Relaxed structures from a DFT study of the gas-phase ligand exchange MoO2(acac)2 + Si2H6 → MoH(O)2(acac) + CH3C(O)CHC(CH3)OSiH2SiH3; acac: acetylacetonate

They can include metastable forms and fragments. Learned potentials proposed many of the starting structures.

The products' complex (10 C, 20 H, 1 Mo, 6 O and 2 Si atoms, singlet), relaxed in ωB97X-D3(BJ):
39
pbc="F F F"
Mo 2.303 -1.927 -0.082
C 2.504 2.531 0.121
H 2.393 3.272 0.923
H 3.536 2.53 -0.258
H 1.837 2.805 -0.712
C 2.131 1.146 0.568
O 2.467 0.203 -0.215
C 1.423 0.954 1.771
H 1.18 1.82 2.384
C 0.955 -0.292 2.16
C 0.098 -0.464 3.377
H -0.929 -0.662 3.03
H 0.096 0.435 4.007
H 0.441 -1.335 3.954
O 1.174 -1.382 1.498
C -1.734 -2.706 0.261
H -2.288 -2.721 1.208
H -0.821 -3.316 0.332
H -2.354 -3.142 -0.54
C -1.373 -1.294 -0.106
O -1.73 -0.349 0.608
C -0.592 -1.091 -1.32
H -0.344 -1.965 -1.922
C -0.161 0.127 -1.761
C 0.671 0.282 -2.997
H 1.642 0.718 -2.717
H 0.841 -0.679 -3.498
H 0.17 0.98 -3.685
O -0.381 1.29 -1.154
O 1.453 -3.326 -0.466
O 3.821 -2.367 0.442
Si -3.769 1.163 -0.816
H -3.629 -0.02 -1.709
H -4.521 0.763 0.4
H -4.562 2.192 -1.545
Si -1.655 1.959 -0.251
H -1.357 2.07 1.192
H 2.6 -1.563 -1.715
H -1.536 3.359 -0.766
